Relaxed point defects in SrBi2Ta2O9 (Cmc21)

Each is one defect in a periodic cell, named by the atoms that it adds and removes. Nearby atoms may have rearranged, and its site needn't be the most stable one. Unless it was free, the lattice is the bulk crystal's, which may come from another functional.

Ta in place of one O atom (Bi16O71Sr8Ta17, charge +6, atomic moments summing to 0.8 μB), loosely relaxed in r2SCAN:
112
Lattice="0 0 -11.1166 0 11.1051 -5.5583 12.5642 -2.7763 0" pbc="T T T"
O 10.448 8.378 -15.495
O 1.787 8.337 -15.391
O 6.277 8.495 -15.087
O 8.614 4.549 -14.177
O 0.019 6.7 -14.075
Ta 10.475 4.187 -13.988
Ta 2.058 6.9 -13.981
O 3.983 7.223 -13.962
Sr 0.029 9.659 -14.003
Bi 7.567 6.913 -13.57
Bi 5.098 4.24 -13.51
Bi 4.753 9.212 -13.491
O 10.456 2.692 -12.738
O 2.084 5.432 -12.723
O 10.419 8.224 -12.728
O 1.687 2.688 -12.599
O 10.875 5.489 -12.614
O 1.716 8.267 -12.624
O 6.232 2.683 -12.337
O 6.381 5.534 -12.328
O 6.289 8.271 -12.329
Bi 4.632 1.43 -11.596
O 8.632 0.99 -11.375
O 3.953 3.711 -11.392
O 0.006 4.372 -11.295
O 3.944 9.212 -11.327
O 0.03 9.966 -11.298
Sr 12.544 -1.425 -11.212
Ta 10.507 1.364 -11.245
Ta 2.102 4.134 -11.206
O 8.658 6.461 -11.228
Sr 0.037 6.905 -11.213
Ta 10.541 6.93 -11.209
Ta 2.102 9.695 -11.215
Bi 7.442 -1.135 -10.808
Bi 7.723 4.556 -10.728
Bi 5.049 7.09 -10.747
O 2.087 0.041 -9.926
O 10.457 2.826 -9.941
O 2.155 5.588 -9.939
O 10.964 5.588 -9.858
O 10.471 8.388 -9.947
O 10.87 0.013 -9.848
O 6.149 0.427 -9.803
O 1.695 2.784 -9.838
O 1.741 8.361 -9.823
O 6.335 8.399 -9.562
O 6.297 5.602 -9.51
O 3.923 1.764 -8.597
O 8.699 4.635 -8.607
O 8.626 -0.936 -8.525
O 0.007 1.1 -8.482
Ta 10.548 4.217 -8.456
O 0.047 6.697 -8.523
O 4.019 7.187 -8.481
Ta 10.498 -1.43 -8.449
Ta 1.983 1.37 -8.442
Sr 0.032 4.182 -8.436
Ta 2.095 6.961 -8.444
Sr 0.025 9.703 -8.398
Ta 5.695 1.258 -8.16
Bi 8.66 1.261 -8.155
Bi 4.786 4.597 -7.957
Bi 5.017 9.462 -8.023
Bi 7.645 6.823 -7.92
O 6.277 2.997 -7.783
O 2.167 -0.094 -7.171
O 10.518 2.722 -7.168
O 2.114 5.454 -7.18
O 10.425 8.246 -7.173
O 10.904 -0.064 -7.091
O 1.73 2.703 -7.051
O 10.91 5.507 -7.061
O 1.747 8.265 -7.05
O 5.896 0.133 -6.72
O 6.21 5.635 -6.73
O 6.361 8.321 -6.745
O 8.701 1.027 -5.974
O 4.034 3.913 -5.872
O 8.629 6.494 -5.773
O 3.99 9.42 -5.801
Ta 2.168 4.15 -5.671
O 0.029 4.36 -5.707
Ta 10.507 6.903 -5.658
O 12.561 7.144 -5.711
Sr 0.016 1.388 -5.642
Ta 10.591 1.377 -5.601
Sr 0.04 6.927 -5.643
Ta 2.126 9.679 -5.642
Bi 7.467 -1.15 -5.163
Bi 5.07 7.17 -5.234
Bi 7.609 4.434 -5.104
Bi 4.828 1.573 -4.772
O 2.212 0.051 -4.376
O 10.471 2.825 -4.369
O 2.128 5.594 -4.376
O 10.86 0.017 -4.278
O 1.872 2.784 -4.285
O 10.872 5.568 -4.288
O 6.218 0.126 -3.959
O 6.263 2.946 -3.968
O 6.321 5.75 -3.964
O 8.563 -1.014 -3.075
O 0.018 1.134 -3
Ta 10.395 -1.392 -2.882
Ta 1.965 1.364 -2.86
Sr 0.025 4.161 -2.851
O 3.986 1.625 -2.708
Bi 7.596 1.308 -2.369
O 2.068 -0.089 -1.587
O 10.868 -0.078 -1.532
O 6.213 -0.045 -1.311

Ta in place of one Sr atom (Bi16O72Sr7Ta17, charge +3), loosely relaxed in r2SCAN:
112
Lattice="0 0 -11.1166 0 11.1051 -5.5583 12.5642 -2.7763 0" pbc="T T T"
O 10.198 8.437 -15.533
O 1.636 8.461 -15.433
O 6.326 8.382 -15.119
O 8.644 4.554 -14.15
Ta 10.485 4.209 -14.059
O 0.003 6.714 -14.1
Ta 2.092 6.99 -14.059
O 3.925 7.35 -14.137
Sr 0.002 9.716 -13.938
Bi 5.013 3.953 -13.557
Bi 7.528 6.746 -13.557
Bi 5.047 9.538 -13.582
O 10.471 2.617 -12.799
O 2.103 5.392 -12.799
O 10.577 8.258 -12.77
O 10.852 5.472 -12.611
O 1.71 8.248 -12.609
O 1.395 2.383 -12.35
O 6.319 2.71 -12.316
O 6.241 5.478 -12.32
O 6.315 8.259 -12.341
O 8.704 0.92 -11.371
O 3.859 3.683 -11.358
O 8.611 6.604 -11.379
O 3.956 9.383 -11.383
O 0.001 4.392 -11.329
Ta 10.483 1.45 -11.245
Ta 2.084 4.227 -11.245
Ta 10.447 6.913 -11.216
Sr 0.002 6.985 -11.172
Ta 2.117 9.69 -11.219
O -0.001 9.908 -11.234
Ta 0.001 1.705 -10.964
Bi 7.52 -1.243 -10.797
Bi 5.057 1.541 -10.799
Bi 7.493 4.317 -10.79
Bi 5.049 7.119 -10.802
O 2.357 0.111 -9.978
O 10.388 8.435 -9.992
O 11.074 -0.036 -9.916
O 1.487 2.742 -9.915
O 10.449 2.793 -9.92
O 2.121 5.572 -9.92
O 10.801 5.597 -9.828
O 1.764 8.376 -9.83
O 6.283 0.087 -9.561
O 6.28 2.881 -9.559
O 6.253 5.649 -9.579
O 6.321 8.408 -9.576
O 12.562 -1.696 -8.934
O 8.635 -0.917 -8.522
O 3.929 1.847 -8.529
O 8.625 4.526 -8.468
O 0.005 6.751 -8.547
O 3.943 7.318 -8.482
Ta 10.423 -1.384 -8.442
Ta 2.138 1.391 -8.443
Sr 0.001 4.249 -8.366
Ta 10.462 4.215 -8.371
Ta 2.106 6.993 -8.372
Sr 0.001 9.71 -8.433
Bi 7.524 1.247 -7.998
Bi 5.004 4.007 -7.976
Bi 7.507 6.754 -8.037
Bi 5.078 9.548 -8.038
O 10.29 8.085 -7.303
O 1.984 -0.073 -7.214
O 10.51 2.696 -7.162
O 2.073 5.471 -7.163
O 10.932 -0.074 -7.084
O 1.633 2.702 -7.087
O 10.939 5.529 -6.994
O 1.632 8.304 -6.993
O 6.27 -0.081 -6.78
O 6.256 2.67 -6.769
O 6.258 5.458 -6.777
O 6.326 8.243 -6.797
O 8.637 0.986 -5.8
O 3.92 3.735 -5.802
O 12.563 8.194 -5.777
O 0.005 4.361 -5.698
O 8.528 6.537 -5.714
Ta 10.288 6.99 -5.674
O 4.044 9.338 -5.723
Ta 2.279 9.77 -5.677
Sr 0 1.354 -5.599
Ta 10.475 1.351 -5.649
Ta 2.086 4.128 -5.645
Sr 0.002 6.876 -5.634
Bi 7.528 -1.203 -5.269
Bi 5.02 1.539 -5.231
Bi 7.498 4.273 -5.213
Bi 5.085 7.057 -5.229
O 2.171 0.109 -4.438
O 10.463 2.867 -4.422
O 2.116 5.645 -4.421
O 10.938 5.686 -4.315
O 10.846 0.074 -4.204
O 1.721 2.853 -4.196
O 6.28 0.066 -4.001
O 6.266 2.833 -4
O 6.251 5.593 -4
O -0.001 1.061 -3.096
Ta 10.493 -1.45 -2.876
O 8.699 -0.903 -2.85
Ta 2.069 1.325 -2.875
O 3.873 1.847 -2.861
Sr 0 4.174 -2.879
Bi 7.562 1.186 -2.45
O 2.262 -0.247 -1.749
O 11.174 -0.394 -1.232
O 6.277 -0.078 -1.228

Ta in place of one Bi atom (Bi15O72Sr8Ta17, charge +2), loosely relaxed in r2SCAN:
112
Lattice="0 0 -11.1166 0 11.1051 -5.5583 12.5642 -2.7763 0" pbc="T T T"
O 10.535 8.363 -15.512
O 1.668 8.301 -15.44
O 6.278 8.495 -15.061
O 8.633 4.512 -14.129
O 3.942 7.367 -14.133
Ta 10.486 4.162 -14.013
O 0.038 6.649 -14.024
Ta 2.095 6.912 -13.999
Sr 0.007 9.714 -14.023
Bi 5.012 4.033 -13.514
Bi 7.494 6.85 -13.502
Bi 4.967 9.581 -13.438
O 10.411 8.238 -12.762
O 10.476 2.673 -12.749
O 2.287 5.409 -12.741
O 10.864 5.487 -12.639
O 1.709 8.255 -12.639
O 6.241 5.507 -12.302
O 6.273 8.257 -12.295
O 6.226 2.748 -12.224
O 0.012 9.983 -11.361
Sr 12.539 -1.445 -11.259
O 8.618 1.027 -11.318
O 3.919 3.276 -11.259
O 0.083 4.403 -11.319
O 8.618 6.55 -11.301
Ta 10.492 6.937 -11.251
O 3.961 9.316 -11.322
Ta 2.095 9.698 -11.259
Ta 10.459 1.355 -11.25
Ta 2.102 4.069 -11.236
Sr -0.001 6.907 -11.237
Bi 7.441 -1.118 -10.707
Bi 7.629 4.52 -10.741
Bi 5.004 7.157 -10.717
Ta 5.293 1.762 -10.646
O 1.872 -0.04 -9.969
O 10.492 2.82 -9.974
O 2.28 5.555 -9.973
O 10.448 8.389 -9.963
O 10.897 0.008 -9.876
O 1.605 2.784 -9.861
O 10.899 5.583 -9.882
O 1.707 8.34 -9.894
O 6.21 0.284 -9.559
O 6.305 2.91 -9.586
O 6.272 5.676 -9.503
O 6.267 8.441 -9.507
O 3.914 1.541 -9.247
O 8.595 -1.012 -8.613
O 8.637 4.573 -8.599
O 0.042 6.651 -8.571
Ta 10.436 -1.384 -8.48
Ta 2.075 1.349 -8.547
Ta 10.471 4.165 -8.479
Ta 2.086 6.92 -8.484
O 3.943 7.422 -8.504
Sr -0.001 9.708 -8.464
O 0.05 1.156 -8.419
Sr 0 4.134 -8.446
Bi 7.525 6.878 -7.931
Bi 4.892 9.509 -7.917
Bi 7.566 1.248 -7.828
Bi 5.049 4.154 -7.817
O 2.258 -0.11 -7.24
O 10.464 2.685 -7.201
O 2.157 5.449 -7.206
O 10.407 8.235 -7.19
O 10.817 -0.07 -7.091
O 1.953 2.674 -7.126
O 10.859 5.465 -7.089
O 1.672 8.235 -7.099
O 6.273 2.715 -6.772
O 6.262 -0.075 -6.728
O 6.255 5.556 -6.742
O 6.298 8.362 -6.746
O 8.606 1.051 -5.768
O 0.037 4.317 -5.828
O 12.529 7.121 -5.85
O 3.906 9.294 -5.762
Sr 0.016 1.402 -5.688
Ta 10.477 1.363 -5.688
O 4.022 3.88 -5.72
Ta 2.132 4.134 -5.684
O 8.611 6.533 -5.745
Sr -0.001 6.877 -5.679
Ta 10.48 6.898 -5.691
Ta 2.036 9.64 -5.694
Bi 7.505 -1.2 -5.1
Bi 4.999 1.599 -5.089
Bi 7.569 4.417 -5.095
Bi 4.977 7.191 -5.116
O 2.11 0.05 -4.423
O 10.533 2.822 -4.412
O 2.1 5.586 -4.4
O 10.849 0.023 -4.313
O 1.72 2.788 -4.339
O 10.895 5.556 -4.309
O 6.229 0.111 -3.913
O 6.295 2.895 -3.895
O 6.243 5.679 -3.934
O 12.561 -1.648 -2.975
O 3.932 1.792 -3.025
Ta 10.443 -1.381 -2.898
O 8.592 -0.992 -2.947
Ta 2.084 1.369 -2.901
Sr 0.005 4.133 -2.895
Bi 7.42 1.28 -2.343
O 2.141 -0.118 -1.648
O 10.88 -0.06 -1.52
O 1.672 2.701 -1.547
O 5.967 0.248 -0.965

Bi in place of one O atom (Bi17O71Sr8Ta16, charge +1), loosely relaxed in r2SCAN:
112
Lattice="0 0 -11.1166 0 11.1051 -5.5583 12.5642 -2.7763 0" pbc="T T T"
O 10.461 8.382 -15.461
O 1.741 8.358 -15.433
O 6.472 8.304 -15.161
O 12.56 3.968 -14.08
O 3.986 7.24 -14.098
Ta 10.463 4.156 -13.985
O 8.615 4.519 -13.98
Sr 12.548 6.842 -14.045
Ta 2.13 6.97 -14.043
Bi 5.207 9.397 -13.578
Bi 5.093 4.014 -13.503
Bi 7.638 6.691 -13.548
O 10.483 2.714 -12.688
O 1.679 2.759 -12.655
O 2.084 5.522 -12.709
O 1.724 8.332 -12.666
O 10.19 8.259 -12.687
O 10.885 5.527 -12.637
O 6.359 2.657 -12.319
O 6.318 5.439 -12.317
O 6.468 8.153 -12.248
Sr 12.509 -1.452 -11.381
O 8.661 0.974 -11.358
O 3.924 3.769 -11.371
O 12.529 7.225 -11.352
Ta 2.107 4.185 -11.285
O 0.003 4.422 -11.285
O 8.647 6.345 -11.256
O 3.983 9.342 -11.349
Ta 2.159 9.731 -11.28
Ta 10.503 1.356 -11.212
Sr 0.025 6.945 -11.242
Ta 10.497 6.928 -11.243
Bi 5.084 1.357 -11.044
Bi 7.617 -1.278 -10.878
Bi 5.069 7.096 -10.757
Bi 7.587 4.423 -10.736
O 1.801 0.056 -9.941
O 1.584 2.808 -9.873
O 10.468 2.809 -9.903
O 2.119 5.596 -9.927
O 10.904 5.582 -9.857
O 1.715 8.388 -9.897
O 10.422 8.368 -9.922
O 10.914 -0.018 -9.844
O 6.35 0.001 -9.73
O 6.314 8.428 -9.565
O 6.275 5.631 -9.526
O 5.922 2.566 -9.329
O 8.545 -0.964 -8.593
O 8.608 4.572 -8.55
O 3.972 7.332 -8.587
Ta 1.652 1.449 -8.546
Ta 10.458 4.214 -8.46
O 0.022 6.762 -8.499
Ta 2.119 6.98 -8.482
Sr 0.017 9.722 -8.45
Ta 10.34 -1.375 -8.432
Sr 12.487 1.522 -8.445
O 12.402 -1.789 -8.275
Bi 5.074 9.565 -8.074
Bi 4.305 1.217 -8.044
Bi 7.551 1.216 -8
Bi 7.603 6.833 -7.946
Bi 5.023 4.144 -7.829
O 2.168 0.043 -7.16
O 10.47 2.74 -7.158
O 2.117 5.529 -7.161
O 10.82 -0.034 -7.084
O 1.572 2.803 -7.111
O 10.818 5.521 -7.079
O 1.768 8.328 -7.086
O 10.501 8.302 -7.14
O 6.47 -0.228 -6.788
O 6.301 8.293 -6.806
O 6.323 5.578 -6.692
O 6.446 2.867 -6.644
O 8.603 1.061 -5.784
O 8.609 6.653 -5.835
O 12.518 7.1 -5.778
Ta 10.446 1.398 -5.679
O 12.536 1.662 -5.71
O 3.932 3.864 -5.715
Ta 2.064 4.174 -5.693
Sr 12.561 4.192 -5.676
Ta 10.476 6.936 -5.664
O 3.973 9.523 -5.692
Ta 2.126 9.717 -5.692
Sr 12.536 -1.374 -5.61
Bi 7.619 -1.268 -5.231
Bi 7.604 4.302 -5.205
Bi 5.127 7.063 -5.198
Bi 5.12 1.62 -5.057
O 2.123 0.052 -4.376
O 10.418 2.827 -4.352
O 2.062 5.61 -4.369
O 10.827 0.033 -4.307
O 1.709 2.809 -4.319
O 10.788 5.571 -4.298
O 6.358 0.058 -4.002
O 6.295 5.6 -3.979
O 6.436 2.897 -3.895
O 0.007 1.152 -2.98
O 3.969 1.752 -2.954
Ta 10.455 -1.366 -2.897
O 8.618 -1.016 -2.867
Ta 2.102 1.416 -2.915
Sr 12.56 1.427 -2.909
Bi 7.665 1.223 -2.446
O 2.069 -0.017 -1.584
O 10.899 -0.015 -1.539
O 6.334 -0.089 -1.309

Bi in place of one O atom (Bi17O71Sr8Ta16, charge +3), loosely relaxed in r2SCAN:
112
Lattice="0 0 -11.1166 0 11.1051 -5.5583 12.5642 -2.7763 0" pbc="T T T"
O 10.397 8.401 -15.502
O 1.754 8.368 -15.398
O 6.341 8.38 -15.115
O 12.558 3.965 -14.078
O 8.634 4.551 -14.149
O 3.997 7.138 -14.06
Ta 10.512 4.167 -13.986
Sr 12.556 6.863 -13.993
Ta 2.105 6.959 -14.029
Bi 5.093 4.167 -13.633
Bi 7.701 6.711 -13.468
Bi 5.07 9.164 -13.411
O 10.462 2.706 -12.72
O 2.013 5.499 -12.735
O 10.366 8.261 -12.737
O 1.682 2.733 -12.617
O 10.859 5.51 -12.618
O 1.756 8.306 -12.648
O 6.354 2.748 -12.46
O 6.351 5.427 -12.342
O 6.439 8.091 -12.169
O 3.926 3.867 -11.456
Sr 12.498 -1.407 -11.315
O 8.603 1.041 -11.336
O 12.559 1.629 -11.266
Ta 2.076 4.211 -11.272
O 8.647 6.525 -11.315
O 3.966 9.3 -11.287
O 0.018 9.978 -11.331
Ta 10.457 1.378 -11.211
Sr 0.014 6.948 -11.201
Ta 10.485 6.941 -11.211
Ta 2.121 9.722 -11.226
Bi 4.993 1.732 -11.112
Bi 7.386 -1.14 -10.765
Bi 7.575 4.299 -10.776
Bi 5.027 7.064 -10.651
O 2.135 0.086 -9.916
O 1.69 2.822 -9.86
O 10.466 2.841 -9.926
O 2.133 5.625 -9.942
O 10.451 8.407 -9.933
O 10.861 0.022 -9.842
O 10.882 5.606 -9.839
O 1.724 8.395 -9.85
O 6.114 3.041 -9.744
O 6.066 0.309 -9.557
O 6.337 5.672 -9.524
O 6.295 8.412 -9.506
O 8.532 -0.954 -8.612
O 12.458 -1.708 -8.522
Ta 10.339 -1.378 -8.462
Ta 1.71 1.438 -8.529
O 8.614 4.555 -8.517
O 0.029 6.737 -8.514
O 3.976 7.279 -8.521
Sr 12.502 1.491 -8.443
Ta 10.456 4.204 -8.443
Ta 2.095 6.966 -8.437
Sr 0.012 9.72 -8.416
Bi 5.077 4.23 -8.12
Bi 4.528 0.966 -7.999
Bi 7.631 6.794 -7.952
Bi 5.031 9.535 -7.992
Bi 7.766 1.128 -7.852
O 2.129 0.014 -7.19
O 10.476 2.712 -7.176
O 2.108 5.488 -7.165
O 10.49 8.257 -7.156
O 10.815 -0.066 -7.091
O 5.972 2.431 -7.117
O 1.697 2.739 -7.107
O 10.882 5.513 -7.061
O 1.733 8.303 -7.055
O 6.556 -0.327 -6.836
O 6.327 5.452 -6.793
O 6.339 8.266 -6.756
O 8.618 1.092 -5.789
O 12.542 1.587 -5.754
O 8.632 6.512 -5.762
Ta 10.512 1.393 -5.659
O 3.958 3.785 -5.705
Ta 2.138 4.155 -5.671
Sr 0.019 6.933 -5.664
Ta 10.496 6.925 -5.654
O 3.981 9.34 -5.741
Ta 2.148 9.713 -5.67
O 0.009 9.954 -5.685
Sr 12.531 -1.38 -5.595
Bi 7.574 -1.302 -5.166
Bi 5.096 7.088 -5.238
Bi 7.681 4.405 -5.142
Bi 4.962 1.572 -4.903
O 2.152 0.082 -4.388
O 10.479 2.84 -4.378
O 2.063 5.611 -4.388
O 10.811 0.033 -4.28
O 1.701 2.809 -4.299
O 10.86 5.588 -4.287
O 6.294 0.056 -3.966
O 6.355 2.904 -4.031
O 6.349 5.656 -3.998
Ta 10.427 -1.369 -2.867
O 0.015 1.151 -2.949
Ta 2.054 1.413 -2.878
Sr 12.557 1.409 -2.883
O 3.956 1.783 -2.93
O 8.59 -1.03 -2.839
Bi 7.619 1.196 -2.437
O 2.112 -0.059 -1.594
O 10.87 -0.027 -1.513
O 6.215 -0.008 -1.246

Bi in place of one O atom (Bi17O71Sr8Ta16, charge +5), loosely relaxed in r2SCAN:
112
Lattice="0 0 -11.1166 0 11.1051 -5.5583 12.5642 -2.7763 0" pbc="T T T"
O 10.429 8.388 -15.468
O 1.788 8.365 -15.376
O 6.296 8.441 -15.094
O 12.558 3.971 -14.1
O 8.626 4.52 -14.139
Ta 10.495 4.151 -13.973
Sr 12.536 6.83 -13.973
Ta 2.069 6.931 -13.986
O 3.983 7.2 -13.97
Bi 5.076 4.244 -13.654
Bi 7.644 6.78 -13.473
Bi 4.909 9.198 -13.512
O 10.526 2.672 -12.714
O 1.96 5.483 -12.701
O 10.364 8.209 -12.724
O 1.677 2.682 -12.601
O 10.858 5.467 -12.601
O 1.708 8.266 -12.609
O 6.31 2.75 -12.488
O 6.328 5.477 -12.318
O 6.32 8.192 -12.283
O 3.92 3.869 -11.627
O 8.589 1.049 -11.373
Bi 4.831 1.656 -11.433
Sr 12.51 -1.399 -11.267
O 12.561 7.157 -11.303
O 3.953 9.248 -11.293
Ta 10.433 1.353 -11.201
Ta 2.095 4.152 -11.232
O 0.022 4.285 -11.196
O 8.627 6.376 -11.244
Sr 0.009 6.874 -11.182
Ta 10.49 6.89 -11.192
Ta 2.1 9.669 -11.196
Bi 7.376 -1.08 -10.795
Bi 7.536 4.391 -10.717
Bi 4.994 7.12 -10.698
O 2.238 0.061 -9.9
O 10.464 2.82 -9.931
O 2.158 5.577 -9.918
O 10.442 8.364 -9.942
O 10.805 -0.007 -9.818
O 6.024 0.312 -9.821
O 1.931 2.751 -9.799
O 10.912 5.566 -9.82
O 1.716 8.338 -9.82
O 5.552 2.883 -9.669
O 6.272 5.636 -9.464
O 6.316 8.396 -9.521
O 12.544 -1.684 -8.511
Sr 12.561 1.41 -8.452
O 8.624 4.566 -8.549
O 0.026 6.665 -8.465
O 3.99 7.229 -8.494
Ta 10.334 -1.398 -8.423
O 8.531 -0.904 -8.448
Ta 1.806 1.314 -8.444
Ta 10.466 4.177 -8.429
Ta 2.091 6.934 -8.416
Sr 0.014 9.693 -8.394
Bi 4.966 1.315 -8.267
Bi 4.977 4.509 -7.988
Bi 5.003 9.525 -8.007
Bi 7.671 6.866 -7.921
Bi 8.028 1.224 -7.778
O 2.152 -0.097 -7.167
O 10.379 2.631 -7.199
O 2.148 5.442 -7.15
O 10.456 8.237 -7.162
O 10.878 -0.109 -7.071
O 6.275 0.065 -7.055
O 1.846 2.671 -7.064
O 6.119 2.726 -7.104
O 10.879 5.474 -7.034
O 1.737 8.269 -7.036
O 6.364 8.328 -6.752
O 6.328 5.605 -6.729
O 8.656 0.978 -5.774
O -0.001 4.365 -5.79
O 8.637 6.551 -5.771
O 3.994 9.342 -5.81
Ta 2.155 9.693 -5.655
O 0.021 9.95 -5.672
Sr 12.556 -1.431 -5.582
Ta 10.602 1.37 -5.631
O 4.009 3.888 -5.615
Ta 2.169 4.146 -5.638
Sr 0.039 6.939 -5.634
Ta 10.508 6.92 -5.637
Bi 5.109 7.138 -5.254
Bi 7.527 -1.235 -5.116
Bi 7.683 4.432 -5.137
Bi 4.943 1.658 -4.965
O 2.12 0.041 -4.378
O 10.491 2.811 -4.378
O 2.061 5.593 -4.354
O 10.876 0.014 -4.275
O 1.701 2.794 -4.29
O 10.836 5.571 -4.277
O 6.252 0.116 -4.032
O 6.361 2.915 -4.032
O 6.379 5.719 -3.98
O 8.587 -1.056 -3.071
O 12.559 -1.656 -2.954
O 3.956 1.766 -2.951
Ta 10.449 -1.398 -2.877
Ta 2.043 1.385 -2.876
Sr 0.006 4.167 -2.829
Bi 7.601 1.281 -2.499
O 2.115 -0.077 -1.591
O 10.822 -0.074 -1.505
O 6.246 -0.015 -1.354

Bi in place of one O atom (Bi17O71Sr8Ta16, charge -1), loosely relaxed in r2SCAN:
112
Lattice="0 0 -11.1166 0 11.1051 -5.5583 12.5642 -2.7763 0" pbc="T T T"
O 10.391 8.394 -15.492
O 1.728 8.362 -15.391
O 6.447 8.318 -15.198
O 12.548 3.942 -14.102
O 3.957 7.233 -14.073
Ta 10.455 4.166 -13.978
O 8.622 4.545 -13.951
Ta 2.107 6.947 -14.011
Sr 12.523 6.875 -13.998
Bi 5.134 4.049 -13.581
Bi 7.623 6.732 -13.548
Bi 5.116 9.413 -13.536
O 10.503 2.7 -12.706
O 2.06 5.462 -12.725
O 10.439 8.252 -12.719
O 1.69 2.714 -12.611
O 10.891 5.504 -12.598
O 1.663 8.253 -12.614
O 6.456 2.755 -12.397
O 6.294 5.461 -12.324
O 6.404 8.131 -12.272
O 3.917 9.394 -11.477
O 8.652 1.011 -11.409
O 8.62 6.578 -11.36
Sr 12.523 -1.433 -11.277
O 3.942 3.795 -11.334
Ta 2.081 9.712 -11.253
Ta 10.482 1.371 -11.211
O 12.557 1.625 -11.245
Ta 2.112 4.159 -11.24
Sr 12.557 4.158 -11.174
Ta 10.463 6.926 -11.21
O 12.514 7.121 -11.159
Bi 5.112 1.538 -10.96
Bi 7.607 -1.288 -10.929
Bi 7.597 4.32 -10.817
Bi 5.105 7.056 -10.76
O 1.948 0.059 -9.951
O 10.429 2.825 -9.91
O 2.113 5.61 -9.937
O 10.421 8.405 -9.932
O 6.399 0.031 -9.801
O 10.82 0.022 -9.825
O 1.651 2.812 -9.827
O 10.779 5.577 -9.819
O 1.743 8.367 -9.841
O 6.337 2.956 -9.671
O 6.388 5.716 -9.599
O 6.28 8.464 -9.58
O 12.412 -1.686 -8.571
O 8.522 -1.052 -8.528
Ta 1.722 1.396 -8.479
O 12.554 3.962 -8.518
Ta 2.132 6.961 -8.45
O 3.972 7.284 -8.516
Ta 10.332 -1.368 -8.43
Sr 12.495 1.478 -8.425
Ta 10.423 4.188 -8.419
O 8.589 4.571 -8.445
Sr 0.003 9.688 -8.426
Bi 7.381 1.205 -8.064
Bi 4.37 1.291 -8.085
Bi 5.085 9.616 -8.069
Bi 7.622 6.83 -7.99
Bi 5.096 4.139 -7.95
O 10.451 2.693 -7.15
O 2.069 5.471 -7.177
O 10.535 8.262 -7.163
O 1.744 -0.095 -7.134
O 10.837 -0.066 -7.053
O 1.553 2.739 -7.067
O 10.854 5.489 -7.04
O 1.725 8.277 -7.045
O 6.311 8.311 -6.827
O 6.419 -0.282 -6.734
O 6.353 5.626 -6.704
O 6.481 2.944 -6.631
O 3.922 3.835 -5.761
O 8.627 6.662 -5.841
O 8.609 0.984 -5.675
Ta 10.43 1.376 -5.654
O 12.534 1.649 -5.691
Ta 2.067 4.153 -5.678
Ta 10.478 6.94 -5.654
O 12.539 7.135 -5.719
O 3.971 9.417 -5.706
Ta 2.131 9.702 -5.666
Sr 12.526 -1.431 -5.594
Sr 12.559 4.164 -5.643
Bi 7.597 4.345 -5.257
Bi 5.119 7.098 -5.251
Bi 7.621 -1.256 -5.231
Bi 5.107 1.625 -5.096
O 2.158 0.056 -4.389
O 10.398 2.84 -4.36
O 2.073 5.604 -4.378
O 10.87 0.038 -4.265
O 1.705 2.802 -4.291
O 10.791 5.586 -4.275
O 6.347 0.063 -4.004
O 6.272 5.594 -3.979
O 6.44 2.911 -3.935
O 0.03 1.121 -2.975
O 3.968 1.756 -2.972
Ta 10.478 -1.37 -2.879
O 8.643 -1.028 -2.869
Ta 2.111 1.395 -2.893
Sr 0.011 4.189 -2.879
Bi 7.661 1.233 -2.485
O 2.097 -0.08 -1.607
O 10.918 -0.043 -1.501
O 6.367 -0.099 -1.35
